Relaxed structures: P42/nmc ZrO2(100) on I-42d CuAlS2(110)

2 cells of ZrO2(100) on 1 of CuAlS2(110), with [01-1] along [1-11]; the film is strained by +3.8% and +0.4% in the plane and −1.8% along its normal. The learned potential PET-MAD placed the film on the substrate, for up to three pairs of terminations. DFT then relaxed up to 6 Å on each side of the interface, with the rest of the substrate held and the rest of the film rigid, and the same atoms of each slab alone.

The strained slab of P42/nmc ZrO2(100) alone (44 O and 22 Zr atoms), relaxed in r2SCAN+rVV10:
66
Lattice="6.4192 0 0 -2.0808 6.0726 0 0 0 32" pbc="T T F"
O 3.061 2.528 7.124
O -1.189 5.564 7.124
O 5.048 1.117 7.154
O 0.797 4.154 7.154
Zr 2.876 0.366 7.423
Zr 5.045 3.402 7.423
Zr 6.132 0.336 8.662
Zr 1.881 3.372 8.662
O 1.772 1.154 8.925
O -0.306 2.647 8.926
O 3.941 4.191 8.925
O 1.863 5.683 8.926
O 5.629 0.71 10.67
O 1.379 3.746 10.67
Zr 3.148 0.155 10.808
O 3.518 2.192 10.836
Zr 5.317 3.191 10.808
O -0.732 5.229 10.836
Zr 0.037 0.097 12.468
O 1.918 1.049 12.469
O -0.189 2.561 12.468
Zr 2.206 3.134 12.468
O 4.087 4.085 12.469
O 1.98 5.598 12.468
Zr 3.206 0.123 14.234
O 5.605 0.703 14.234
O 3.493 2.211 14.234
Zr -1.044 3.16 14.234
O 1.355 3.74 14.234
O -0.757 5.247 14.234
Zr 0.037 0.097 15.999
O 1.918 1.049 16
O -0.189 2.561 15.999
Zr 2.206 3.134 15.999
O 4.087 4.085 16
O 1.98 5.598 15.999
Zr 3.206 0.123 17.765
O 5.605 0.703 17.765
O 3.493 2.211 17.765
Zr -1.044 3.16 17.765
O 1.355 3.74 17.765
O -0.757 5.247 17.765
Zr 0.037 0.097 19.53
O 1.918 1.049 19.531
O -0.189 2.561 19.529
Zr 2.206 3.134 19.53
O 4.087 4.085 19.531
O 1.98 5.598 19.529
Zr 3.149 0.15 21.184
O 3.521 2.187 21.162
Zr 5.318 3.187 21.184
O -0.729 5.223 21.162
O 5.64 0.709 21.332
O 1.39 3.746 21.332
O 1.749 1.168 23.095
O -0.325 2.668 23.071
O 3.918 4.204 23.095
O 1.844 5.704 23.071
Zr 6.125 0.34 23.349
Zr 1.875 3.376 23.349
Zr 2.862 0.366 24.585
Zr 5.031 3.402 24.585
O 5.057 1.123 24.863
O 3.064 2.521 24.893
O 0.807 4.159 24.863
O -1.186 5.558 24.893
